Relaxed structures from a DFT study of an N vacancy near the interface of Si3N4 on the polar faces of GaN

They can include metastable forms and reference structures, such as a clean host or a free molecule. Learned potentials proposed many of the starting structures, and made any amorphous part.

A periodic cell (Ga75H21N145Si50, charge +1), relaxed in r2SCAN:
291
Lattice="11.4786 0 0 -0.4415 11.4701 0 -0.2932 -0.2245 23.9293" pbc="T T T"
H 7.279 10.307 0.013
N 10.143 1.226 0.438
N 0.004 6.628 0.574
N 9.168 4.403 0.707
N 1.676 0.434 0.824
N 6.979 1.974 0.78
N 6.122 4.988 0.791
N 3.045 5.78 0.842
N 2.159 8.86 0.826
N 10.53 9.636 0.777
N 4.29 11.115 0.794
N 3.812 2.714 0.861
N 0.739 3.565 0.859
N 8.292 7.36 0.933
N 5.254 8.088 0.888
N 7.412 10.409 1.006
Ga 8.723 2.497 1.265
Ga 9.228 10.972 1.323
Ga 6.529 0.282 1.449
Ga 0.389 1.67 1.368
Ga 5.678 3.166 1.425
Ga 10.932 4.874 1.448
Ga 4.733 6.274 1.425
Ga 1.776 7.034 1.368
Ga 10.119 7.85 1.367
Ga 0.833 10.185 1.384
Ga 3.349 0.906 1.481
Ga 2.566 4.099 1.478
Ga 7.84 5.569 1.482
Ga 3.907 9.348 1.49
Ga 6.989 8.623 1.558
N 0.355 1.744 3.335
N 8.795 2.508 3.268
N 1.693 7.095 3.344
N 10.106 7.854 3.314
N 9.224 10.944 3.292
N 6.537 0.205 3.394
N 3.47 0.955 3.413
N 5.654 3.264 3.37
N 2.568 4.012 3.409
N 10.965 4.837 3.354
N 7.877 5.555 3.39
N 4.812 6.323 3.381
N 3.912 9.373 3.403
N 0.816 10.13 3.352
N 7.004 8.619 3.458
Ga 1.679 0.454 3.995
Ga 10.092 1.242 3.995
Ga 7.015 2.002 3.966
Ga 3.9 2.744 4.03
Ga 0.803 3.512 4.003
Ga 9.21 4.269 3.993
Ga 6.102 5.035 4.02
Ga 3.022 5.814 3.988
Ga -0.05 6.609 4.018
Ga 8.353 7.343 4.02
Ga 2.124 8.869 4.014
Ga 10.534 9.654 3.975
Ga 7.461 10.435 4.002
Ga 5.231 8.092 4.053
Ga 4.349 11.165 4.051
N 7.023 1.998 5.926
N 9.229 4.279 5.935
N 3.031 5.811 5.94
N 10.54 9.655 5.926
N 7.47 10.425 5.946
N 1.698 0.466 5.955
N 10.104 1.232 5.952
N 3.915 2.755 5.971
N 0.82 3.517 5.95
N 6.13 5.037 5.953
N -0.054 6.588 5.957
N 8.36 7.349 5.951
N 5.242 8.103 5.982
N 2.142 8.883 5.956
N 4.359 11.171 5.988
Ga 6.578 0.22 6.588
Ga 3.459 0.977 6.608
Ga 0.391 1.741 6.621
Ga 8.778 2.5 6.59
Ga 5.687 3.25 6.588
Ga 2.587 4.029 6.597
Ga 10.994 4.795 6.592
Ga 7.9 5.559 6.559
Ga 4.797 6.301 6.58
Ga 1.723 7.093 6.581
Ga 10.12 7.886 6.594
Ga 7.026 8.635 6.559
Ga 3.908 9.382 6.594
Ga 0.82 10.159 6.607
Ga 9.232 10.919 6.605
N 6.581 0.214 8.543
N 8.786 2.507 8.54
N 5.693 3.244 8.536
N 11.017 4.798 8.541
N 7.91 5.571 8.492
N 4.812 6.284 8.518
N 1.737 7.094 8.516
N 10.141 7.913 8.539
N 7.041 8.64 8.495
N 3.92 9.372 8.53
N 3.469 0.986 8.554
N 0.41 1.74 8.586
N 2.597 4.024 8.551
N 0.836 10.161 8.567
N 9.243 10.918 8.562
Ga 9.234 4.309 9.133
Ga 6.16 5.023 9.139
Ga -0.03 6.608 9.133
Ga 8.372 7.358 9.104
Ga 5.275 8.082 9.07
Ga 4.351 11.17 9.139
Ga 10.115 1.235 9.191
Ga 7.022 1.995 9.188
Ga 3.924 2.763 9.21
Ga 0.856 3.52 9.24
Ga 3.034 5.808 9.17
Ga 2.151 8.869 9.18
Ga 7.47 10.415 9.169
Ga 1.733 0.454 9.255
Ga 10.574 9.686 9.274
N 8.402 7.373 11.017
N 5.313 8.038 10.985
N 10.104 1.244 11.131
N 9.241 4.345 11.06
N 6.187 4.995 11.09
N 3.03 5.812 11.113
N -0.029 6.64 11.055
N 2.175 8.845 11.129
N 7.46 10.418 11.14
N 4.325 11.136 11.067
N 1.755 0.441 11.217
N 7.032 1.99 11.162
N 3.934 2.778 11.166
N 0.859 3.529 11.243
N 10.595 9.747 11.311
Ga 4.827 6.26 11.628
Ga 7.054 8.596 11.63
Ga 3.992 9.306 11.574
Ga 6.509 0.186 11.706
Ga 8.823 2.566 11.7
Ga 11.002 4.875 11.663
Ga 7.915 5.627 11.712
Ga 10.133 7.906 11.738
Ga 0.395 1.703 11.843
Ga 5.7 3.245 11.77
Ga 1.707 7.066 11.779
Ga 9.168 10.999 11.847
Ga 3.514 0.977 11.853
Ga 2.635 4.066 11.905
Ga 0.982 10.134 11.975
H 3.673 1.126 13.417
H 0.3 1.436 13.381
N 5.021 6.141 13.531
N 7.068 8.287 13.517
N 4.201 8.775 13.473
N 6.148 0.108 13.551
N 9.073 2.922 13.551
N 10.863 5.217 13.611
N 8.133 5.75 13.642
N 10.034 7.822 13.645
N 1.459 7.183 13.721
N 2.953 4.322 13.786
N 9.075 -0.03 13.945
N 5.608 3.219 13.927
H 4.407 9.716 13.852
N 1.698 9.873 13.904
H 0.045 4.531 14.008
Si 5.559 7.658 14.029
H 6.574 3.52 14.116
Si 9.224 4.553 14.084
Si 8.436 7.407 14.141
Si -0.161 6.866 14.284
Si 2.562 8.405 14.284
H 0.483 2.544 14.449
Si 4.534 4.742 14.36
H 9.356 10.903 14.464
Si 5.721 1.445 14.611
Si 6.994 11.211 14.616
Si 8.943 1.69 14.721
N 0.577 3.306 15.126
Si 2.152 3.925 15.232
N 7.357 1.409 15.307
Si 1.058 10.455 15.325
N 1.642 0.664 15.641
N 9.256 4.242 15.745
N 5.576 7.736 15.747
N 10.818 10.508 15.714
N 4.724 0.616 15.892
N 10.194 1.725 15.949
N 3.365 2.855 15.893
N 8.386 7.835 15.863
N 6.565 10.203 15.906
N -0.435 6.805 16.043
N 4.605 5.035 16.121
Si 10.672 3.37 16.175
Si 4.035 8.201 16.238
Si -0.014 0.662 16.33
Si 3.09 1.268 16.313
N 1.819 5.275 16.303
H 9.084 5.007 16.383
Si 6.929 8.583 16.405
Si 5.229 10.926 16.845
Si 9.725 7.563 16.907
N 1.38 9.601 16.92
Si 4.468 3.551 17.035
H 6.342 2.234 17.099
Si 3.255 5.639 17.128
Si 0.422 5.739 17.165
N 4.098 9.649 17.264
Si -0.249 10.014 17.325
N 3.269 7.304 17.516
N 11.064 4.174 17.622
N 5.618 2.507 17.771
N 2.596 1.501 17.944
H 6.747 6.003 17.852
Si 2.609 8.943 17.936
N 10.261 8.849 17.985
N -0.052 0.161 18.052
N 9.35 6.383 18.095
N 6.98 8.754 18.125
N 6.764 0.13 18.161
N 3.41 4.26 18.235
H 2.037 0.766 18.361
H 8.821 2.039 18.452
N 0.598 6.673 18.681
Si 7.877 5.936 18.802
Si 2.643 2.887 18.946
Si 7.285 10.344 18.857
N 9.65 2.132 19.038
Si 10.02 3.83 19.028
Si 5.849 1.308 19.125
N 8.301 4.36 19.334
Si 10.362 0.614 19.396
Si 10.509 6.479 19.392
N 8.903 10.641 19.492
N 2.064 8.837 19.56
Si 6.42 8.073 19.667
Si 10.046 9.268 19.669
N 4.889 -0.046 19.926
N 1.25 3.045 19.981
N 3.768 2.353 20.118
N 10.82 4.929 20.1
Si 1.56 7.24 20.07
N 7.445 6.837 20.235
N 4.813 7.791 20.206
N 5.415 4.843 20.267
Si 4.283 6.154 20.333
N 9.853 7.736 20.34
N 6.531 9.713 20.297
N 6.374 2.416 20.412
N 2.579 5.88 20.416
N 2.081 0.325 20.526
Si 7.122 3.962 20.485
Si 0.982 4.613 20.663
N -0.115 9.874 20.688
Si 1.633 10.083 20.713
Si 3.703 0.779 20.783
Si 4.895 3.298 20.842
Si 4.736 9.845 20.829
N 10.938 0.938 21.125
Si 1.074 1.607 21.063
H -0.494 10.696 21.176
Si 8.633 7.349 21.475
N 0.642 7.352 21.635
H 0.097 8.215 21.567
N 3.107 9.905 21.741
Si 7.216 10.09 21.895
N 8.328 0.27 22.143
N 7.34 4.267 22.206
N 8.138 8.735 22.296
N 0.699 4.824 22.357
N 9.489 6.019 22.393
N 5.5 10.199 22.401
H 7.536 0.794 22.535
N 4.043 0.969 22.456
Si 9.766 1.244 22.506
N 1.632 2.308 22.545
N 10.085 3.021 22.532
N 4.492 3.629 22.468
H 5.462 6.094 22.578
Si -0.229 6.235 22.709
Si 8.946 4.382 22.872
Si 5.777 4.695 22.992
Si 4.024 10.87 22.99
Si 3.377 2.406 23.081
Si 0.333 3.338 23.079
H 1.925 8.632 23.734
H 10.173 9.397 23.686
H 4.999 7.917 23.798
H 7.949 7.272 23.852

A periodic cell (Ga75H21N145Si50, charge +2, net moment 1 μB), relaxed in r2SCAN:
291
Lattice="11.4786 0 0 -0.4415 11.4701 0 -0.2932 -0.2245 23.9293" pbc="T T T"
H 7.29 10.359 0.017
N 10.137 1.218 0.447
N 0.003 6.632 0.577
N 9.178 4.401 0.717
N 1.672 0.431 0.832
N 6.974 1.977 0.793
N 6.135 5.002 0.798
N 2.156 8.86 0.832
N 10.526 9.636 0.786
N 4.286 11.12 0.812
N 3.796 2.71 0.891
N 0.736 3.558 0.872
N 3.045 5.777 0.859
N 8.296 7.361 0.937
N 5.25 8.091 0.887
N 7.411 10.414 1.015
Ga 8.719 2.501 1.27
Ga 9.227 10.971 1.338
Ga 0.384 1.668 1.379
Ga 5.676 3.181 1.422
Ga 4.737 6.271 1.431
Ga 1.774 7.032 1.375
Ga 10.12 7.849 1.373
Ga 0.828 10.184 1.395
Ga 6.537 0.29 1.47
Ga 3.335 0.908 1.507
Ga 2.555 4.102 1.499
Ga 10.935 4.876 1.456
Ga 7.848 5.571 1.491
Ga 3.903 9.344 1.496
Ga 6.989 8.623 1.552
N 0.351 1.744 3.346
N 8.792 2.511 3.276
N 10.103 7.857 3.323
N 9.22 10.945 3.305
N 6.533 0.208 3.41
N 3.465 0.955 3.432
N 5.65 3.269 3.375
N 2.562 4.016 3.427
N 10.964 4.84 3.363
N 7.876 5.558 3.4
N 4.809 6.327 3.391
N 1.69 7.098 3.354
N 3.908 9.375 3.409
N 0.813 10.132 3.363
N 7 8.623 3.456
Ga 1.672 0.455 4.006
Ga 10.086 1.245 4
Ga 7.011 2.009 3.97
Ga 3.899 2.749 4.036
Ga 0.798 3.515 4.011
Ga 9.208 4.273 3.997
Ga 6.1 5.039 4.024
Ga 3.02 5.819 3.994
Ga -0.053 6.612 4.024
Ga 8.349 7.347 4.022
Ga 2.121 8.871 4.02
Ga 10.53 9.655 3.981
Ga 7.456 10.435 4.008
Ga 5.23 8.095 4.057
Ga 4.345 11.165 4.061
N 7.016 2.004 5.934
N 9.223 4.284 5.943
N 10.534 9.66 5.936
N 1.691 0.471 5.967
N 10.097 1.237 5.959
N 3.911 2.76 5.98
N 0.814 3.522 5.96
N 6.124 5.043 5.963
N 3.027 5.817 5.952
N -0.059 6.593 5.966
N 8.352 7.356 5.959
N 5.236 8.109 5.992
N 2.138 8.888 5.967
N 7.463 10.428 5.955
N 4.353 11.174 6
Ga 6.572 0.226 6.589
Ga 3.454 0.983 6.608
Ga 0.382 1.747 6.621
Ga 8.771 2.506 6.591
Ga 5.682 3.256 6.591
Ga 2.582 4.033 6.597
Ga 10.988 4.8 6.593
Ga 7.895 5.564 6.559
Ga 4.793 6.308 6.585
Ga 1.718 7.097 6.584
Ga 10.113 7.89 6.593
Ga 7.019 8.64 6.564
Ga 3.903 9.387 6.6
Ga 0.814 10.164 6.608
Ga 9.224 10.925 6.604
N 8.778 2.513 8.546
N 5.686 3.252 8.544
N 11.01 4.804 8.548
N 7.904 5.578 8.498
N 4.805 6.295 8.533
N 1.73 7.101 8.528
N 10.132 7.918 8.543
N 7.028 8.646 8.509
N 3.911 9.38 8.547
N 6.572 0.221 8.551
N 3.463 0.994 8.56
N 0.4 1.749 8.589
N 2.589 4.029 8.557
N 0.829 10.168 8.577
N 9.231 10.927 8.566
Ga 9.227 4.314 9.13
Ga 6.155 5.031 9.136
Ga -0.04 6.612 9.127
Ga 8.362 7.364 9.103
Ga 5.265 8.092 9.08
Ga 4.343 11.182 9.139
Ga 1.725 0.469 9.244
Ga 10.106 1.243 9.188
Ga 7.016 2.002 9.186
Ga 3.916 2.771 9.208
Ga 0.848 3.527 9.238
Ga 3.027 5.809 9.167
Ga 2.141 8.877 9.176
Ga 7.46 10.423 9.169
Ga 10.559 9.693 9.258
N 8.39 7.382 11.021
N 5.293 8.055 11.017
N 10.096 1.255 11.133
N 9.233 4.353 11.062
N 6.179 5.007 11.094
N 3.022 5.811 11.121
N -0.039 6.646 11.057
N 2.161 8.857 11.149
N 7.447 10.428 11.148
N 4.312 11.149 11.081
N 1.746 0.464 11.21
N 7.026 1.996 11.168
N 3.927 2.786 11.172
N 0.851 3.537 11.249
N 10.575 9.756 11.301
Ga 4.818 6.264 11.624
Ga 7.049 8.608 11.633
Ga 3.976 9.327 11.561
Ga 6.5 0.198 11.71
Ga 8.816 2.575 11.701
Ga 10.992 4.879 11.659
Ga 7.91 5.633 11.708
Ga 1.698 7.061 11.748
Ga 10.124 7.915 11.727
Ga 0.382 1.716 11.844
Ga 5.695 3.253 11.753
Ga 9.156 11.013 11.839
Ga 3.502 0.992 11.859
Ga 2.624 4.064 11.909
Ga 0.939 10.168 11.924
H 3.67 1.144 13.43
H 0.299 1.435 13.383
N 5.001 6.139 13.533
N 7.055 8.289 13.523
N 6.132 0.109 13.562
N 9.068 2.93 13.555
N 10.863 5.22 13.611
N 8.129 5.757 13.64
N 10.036 7.829 13.635
N 4.168 8.773 13.553
N 1.451 7.196 13.724
N 2.952 4.283 13.808
N 9.071 -0.016 13.945
N 5.607 3.223 13.941
H 4.398 9.732 13.876
N 1.653 9.949 13.88
H 0.043 4.534 14.011
Si 5.561 7.638 14.038
H 6.576 3.523 14.119
Si 9.219 4.561 14.087
Si 8.44 7.41 14.13
Si 2.468 8.482 14.168
Si 4.536 4.727 14.347
Si -0.183 6.862 14.289
H 0.464 2.551 14.441
H 9.356 10.921 14.464
Si 5.721 1.455 14.616
Si 6.995 11.222 14.609
Si 8.943 1.7 14.725
N 0.572 3.301 15.129
N 7.353 1.416 15.312
Si 2.149 3.899 15.254
Si 1.048 10.524 15.328
N 1.659 0.718 15.697
N 9.252 4.257 15.748
N 10.816 10.559 15.707
N 5.638 7.715 15.761
N 8.424 7.84 15.846
N 4.738 0.65 15.932
N 6.57 10.208 15.898
N 10.178 1.741 15.965
N 3.392 2.917 16.008
N -0.422 6.791 16.04
N 4.63 5.076 16.104
Si 10.662 3.382 16.182
N 1.813 5.215 16.346
Si 4.2 8.276 16.341
Si -0.025 0.697 16.366
Si 3.113 1.31 16.376
H 9.076 5.017 16.392
Si 6.995 8.601 16.395
Si 9.74 7.546 16.915
N 1.369 9.656 16.903
Si 5.276 10.965 16.859
Si 3.263 5.702 17.02
H 6.399 2.276 17.09
Si 4.562 3.621 17.07
Si 0.411 5.726 17.188
N 3.127 7.375 17.266
N 4.121 9.69 17.289
Si -0.274 10.032 17.315
N 11.065 4.16 17.632
N 5.701 2.555 17.791
H 6.804 5.927 17.823
Si 2.565 8.96 17.893
N 2.618 1.579 17.997
N 10.252 8.855 17.968
N -0.079 0.155 18.073
N 9.366 6.369 18.099
N 6.991 8.714 18.102
N 6.805 0.099 18.186
H 2.007 0.88 18.411
H 8.859 2.036 18.432
N 3.571 4.444 18.351
N 0.593 6.704 18.655
Si 7.899 5.891 18.812
Si 7.253 10.248 18.89
Si 2.663 2.948 19.017
Si 5.96 1.335 19.122
N 9.658 2.109 19.06
Si 10.044 3.81 19.062
N 8.334 4.321 19.345
Si 10.331 0.584 19.432
Si 10.529 6.469 19.4
N 4.747 7.187 19.476
Si 6.255 7.873 19.53
N 2.113 8.793 19.533
N 8.862 10.585 19.536
Si 10.05 9.237 19.666
Si 4.205 5.646 19.794
N 4.888 0.099 19.875
N 1.232 3.036 19.982
N 10.849 4.928 20.103
Si 1.606 7.175 20.068
N 3.753 2.436 20.2
N 7.424 6.809 20.219
N 5.507 4.629 20.3
N 9.853 7.718 20.344
N 6.354 9.548 20.281
N 2.486 5.709 20.361
N 2.079 0.319 20.506
N 6.481 2.292 20.473
Si 7.149 3.916 20.495
N -0.079 9.854 20.64
Si 1.011 4.617 20.685
Si 1.669 10.068 20.656
Si 3.666 0.839 20.779
Si 4.804 10.187 20.852
Si 5.007 3.153 20.973
N 10.94 0.904 21.136
Si 1.059 1.599 21.063
H -0.455 10.663 21.154
Si 8.605 7.317 21.447
H 0.134 8.196 21.537
N 0.672 7.332 21.62
N 3.21 9.947 21.665
Si 7.227 10.058 21.886
N 8.363 0.227 22.128
N 7.366 4.228 22.219
N 8.114 8.704 22.278
N 0.687 4.813 22.378
N 9.487 6.01 22.389
N 5.56 10.411 22.406
H 7.557 0.753 22.484
N 4.002 0.987 22.456
Si 9.775 1.224 22.52
N 1.621 2.302 22.547
N 10.091 2.999 22.535
N 4.552 3.581 22.55
H 5.511 6.097 22.547
Si -0.23 6.228 22.71
Si 8.957 4.367 22.88
Si 5.805 4.716 22.99
Si 4.045 10.929 23.027
Si 3.358 2.425 23.114
Si 0.324 3.331 23.091
H 1.912 8.619 23.741
H 10.176 9.4 23.694
H 4.984 7.887 23.796
H 7.958 7.256 23.853

A periodic cell (Ga75H21N145Si50, charge +3), relaxed in r2SCAN:
291
Lattice="11.4786 0 0 -0.4415 11.4701 0 -0.2932 -0.2245 23.9293" pbc="T T T"
N 10.153 1.237 0.435
N 0.005 6.613 0.647
N 9.19 4.408 0.716
N 1.679 0.434 0.817
N 6.983 1.981 0.779
N 6.145 5.015 0.81
N 10.531 9.634 0.79
N 4.298 11.115 0.764
N 3.825 2.725 0.869
N 0.756 3.569 0.861
N 3.048 5.791 0.855
N 8.303 7.367 0.929
N 5.251 8.096 0.888
N 2.153 8.861 0.857
N 7.415 10.414 0.989
Ga 8.724 2.503 1.265
Ga 9.229 10.976 1.323
Ga 0.397 1.675 1.37
Ga 5.692 3.186 1.424
Ga 4.738 6.279 1.442
Ga 1.784 7.036 1.421
Ga 10.116 7.857 1.402
Ga 0.828 10.193 1.401
Ga 6.542 0.292 1.454
Ga 3.349 0.913 1.474
Ga 2.575 4.107 1.494
Ga 10.94 4.857 1.483
Ga 7.858 5.578 1.499
Ga 6.99 8.627 1.549
Ga 3.905 9.355 1.49
N 0.346 1.741 3.336
N 8.783 2.509 3.269
N 10.091 7.855 3.342
N 9.209 10.942 3.293
N 6.522 0.204 3.394
N 3.46 0.951 3.409
N 5.646 3.268 3.372
N 2.56 4.014 3.421
N 10.955 4.831 3.381
N 7.869 5.558 3.402
N 4.798 6.327 3.398
N 1.683 7.093 3.384
N 3.897 9.375 3.405
N 0.802 10.129 3.368
N 6.988 8.62 3.451
Ga 1.668 0.453 3.997
Ga 10.076 1.24 3.988
Ga 7 2.002 3.966
Ga 3.894 2.741 4.027
Ga 0.794 3.506 4.008
Ga 9.193 4.267 4.001
Ga 6.091 5.037 4.025
Ga 3.014 5.811 4.011
Ga -0.067 6.606 4.039
Ga 8.33 7.346 4.031
Ga 2.113 8.872 4.029
Ga 10.517 9.658 3.987
Ga 7.443 10.432 4.002
Ga 5.217 8.096 4.058
Ga 4.336 11.163 4.055
N 10.071 1.226 5.945
N 6.989 1.99 5.929
N 9.191 4.276 5.942
N 10.511 9.653 5.944
N 7.435 10.417 5.949
N 1.67 0.455 5.964
N 3.89 2.746 5.97
N 0.794 3.508 5.951
N 6.097 5.036 5.962
N 3.004 5.806 5.969
N -0.085 6.585 5.983
N 8.317 7.349 5.963
N 5.208 8.104 5.995
N 2.117 8.876 5.986
N 4.331 11.159 5.998
Ga 6.549 0.214 6.593
Ga 3.435 0.971 6.6
Ga 0.354 1.733 6.605
Ga 8.743 2.492 6.581
Ga 5.658 3.248 6.588
Ga 2.56 4.014 6.591
Ga 10.957 4.779 6.579
Ga 7.862 5.556 6.566
Ga 4.774 6.303 6.594
Ga 1.693 7.083 6.59
Ga 10.072 7.882 6.593
Ga 6.987 8.634 6.574
Ga 3.884 9.378 6.608
Ga 0.789 10.151 6.609
Ga 9.19 10.918 6.6
N 3.431 0.97 8.548
N 8.738 2.494 8.53
N 5.65 3.243 8.54
N 2.555 4.003 8.546
N 10.964 4.775 8.527
N 7.853 5.567 8.504
N 4.773 6.292 8.54
N 10.067 7.904 8.54
N 6.972 8.637 8.516
N 6.534 0.201 8.556
N 0.36 1.726 8.568
N 1.692 7.081 8.565
N 3.872 9.363 8.582
N 0.799 10.134 8.612
N 9.181 10.911 8.559
Ga 9.174 4.295 9.112
Ga -0.115 6.584 9.086
Ga 8.292 7.354 9.12
Ga 5.229 8.076 9.127
Ga 2.118 8.851 9.13
Ga 1.69 0.464 9.225
Ga 10.063 1.225 9.173
Ga 6.978 1.988 9.177
Ga 3.886 2.744 9.197
Ga 0.806 3.505 9.215
Ga 6.106 5.019 9.158
Ga 3.014 5.772 9.161
Ga 10.498 9.676 9.25
Ga 7.415 10.399 9.194
Ga 4.309 11.174 9.154
N 9.155 4.329 11.038
N -0.15 6.607 10.998
N 8.288 7.372 11.041
N 10.045 1.234 11.111
N 6.1 5.002 11.119
N 3.004 5.753 11.103
N 5.232 8.05 11.063
N 4.273 11.149 11.091
N 1.696 0.462 11.17
N 6.982 1.987 11.152
N 3.892 2.736 11.152
N 0.799 3.519 11.223
N 7.385 10.393 11.174
N 10.494 9.739 11.266
N 2.163 8.791 11.541
Ga 10.907 4.833 11.624
Ga 6.467 0.204 11.719
Ga 8.766 2.552 11.684
Ga 7.839 5.608 11.713
Ga 4.77 6.278 11.709
Ga 1.584 6.863 11.674
Ga 10.034 7.897 11.695
Ga 6.965 8.583 11.747
Ga 4.037 9.369 11.678
Ga 0.324 1.708 11.816
Ga 5.648 3.229 11.757
Ga 9.088 11.005 11.847
Ga 3.445 0.968 11.869
Ga 2.594 4.001 11.871
Ga 0.777 10.242 11.923
H 0.269 1.372 13.348
H 3.551 1.081 13.433
Si 2.207 8.561 13.434
N 9.061 2.898 13.529
N 6.121 0.113 13.562
N 10.786 5.187 13.562
N 8.048 5.704 13.641
N 4.905 6.174 13.611
N 1.307 7.15 13.609
N 9.902 7.806 13.578
N 6.885 8.241 13.644
N 2.948 4.194 13.747
N 3.981 8.769 13.743
N 1.427 9.986 13.811
N 9.069 -0.029 13.904
N 5.593 3.203 13.919
H -0.009 4.525 13.958
H 6.559 3.512 14.094
Si 9.165 4.526 14.066
Si 8.32 7.366 14.134
Si -0.294 6.849 14.186
H 4.086 9.676 14.215
Si 4.511 4.692 14.31
Si 5.363 7.658 14.31
H 0.407 2.485 14.374
H 9.344 10.907 14.44
Si 5.736 1.436 14.642
Si 6.997 11.214 14.59
Si 8.943 1.674 14.703
N 0.546 3.225 15.067
Si 2.134 3.802 15.173
N 7.365 1.417 15.297
Si 0.986 10.401 15.356
N 9.231 4.218 15.726
N 10.753 10.57 15.706
N 1.704 0.585 15.764
N 8.405 7.808 15.829
N 10.979 6.763 15.918
N 6.663 10.24 15.905
N 4.783 0.623 15.968
N 10.171 1.703 15.955
N 3.375 2.861 15.982
N 4.611 5.035 16.049
N 5.568 7.749 16.039
Si 10.643 3.335 16.137
N 1.783 5.164 16.191
Si 0.003 0.694 16.352
Si 3.155 1.24 16.397
H 9.051 4.978 16.367
Si 7.016 8.63 16.378
Si 3.214 5.688 16.851
Si 9.726 7.548 16.862
N 1.218 9.437 16.893
Si 5.353 10.935 16.915
Si 4.544 3.603 17.019
Si 0.362 5.67 16.982
H 6.426 2.341 17.052
N 3.054 7.322 17.196
Si -0.361 10.049 17.302
Si 4.539 8.149 17.408
N 11.089 4.148 17.56
N 4.42 9.771 17.644
N 5.731 2.614 17.761
H 6.932 5.901 17.803
Si 1.721 8.15 17.902
N 2.64 1.603 18.001
N 10.203 8.86 17.977
N -0.059 0.17 18.068
N 9.451 6.382 18.077
N 7.218 8.79 18.089
N 6.975 0.221 18.187
N 3.549 4.489 18.294
N 0.662 6.795 18.31
H 2.081 0.889 18.459
H 8.944 2.102 18.466
Si 8.009 5.907 18.805
Si 7.367 10.348 18.864
Si 2.68 2.98 18.991
Si 10.156 3.869 19.048
N 4.983 7.221 18.966
Si 6.072 1.412 19.09
N 9.755 2.171 19.081
Si 10.692 6.588 19.269
Si 10.398 0.631 19.439
N 8.46 4.376 19.403
Si 6.477 7.969 19.449
Si 4.295 5.682 19.556
N 2.04 8.657 19.59
N 8.944 10.638 19.581
Si 10.104 9.281 19.687
N 5.005 0.229 19.88
N 1.266 3.096 19.979
N -0.446 5.072 19.983
N 3.778 2.535 20.191
N 5.561 4.762 20.235
N 7.522 6.86 20.206
N 6.432 9.594 20.238
N 10.027 7.731 20.35
N 6.52 2.416 20.441
N 2.641 5.823 20.412
N 2.158 0.376 20.47
Si 7.224 3.994 20.497
N -0.012 9.913 20.633
Si 1.724 10.122 20.556
Si 3.745 0.928 20.74
Si 1.08 4.676 20.683
Si 1.939 7.333 20.661
Si 4.882 10.267 20.762
Si 5.043 3.276 20.918
N 11.009 0.944 21.145
Si 1.121 1.638 21.06
H -0.376 10.741 21.126
Si 8.731 7.349 21.427
N 3.277 9.938 21.55
H 0.256 8.304 21.731
N 0.781 7.438 21.919
Si 7.297 10.094 21.853
N 8.405 0.27 22.106
N 7.396 4.306 22.218
N 8.225 8.752 22.22
N 4.038 1.003 22.431
N 0.733 4.859 22.37
N 9.556 6.031 22.388
N 5.61 10.424 22.353
H 7.601 0.778 22.493
Si 9.819 1.256 22.514
N 1.678 2.347 22.535
N 10.132 3.041 22.517
N 4.599 3.629 22.517
H 5.533 6.135 22.565
Si -0.204 6.234 22.816
Si 8.989 4.393 22.887
Si 5.833 4.753 23.009
Si 4.096 10.939 22.975
Si 3.416 2.452 23.091
Si 0.369 3.36 23.081
H 10.172 9.39 23.699
H 7.974 7.25 23.844
H 4.988 7.885 23.798
H 1.887 8.607 23.767
H 6.977 10.127 23.923
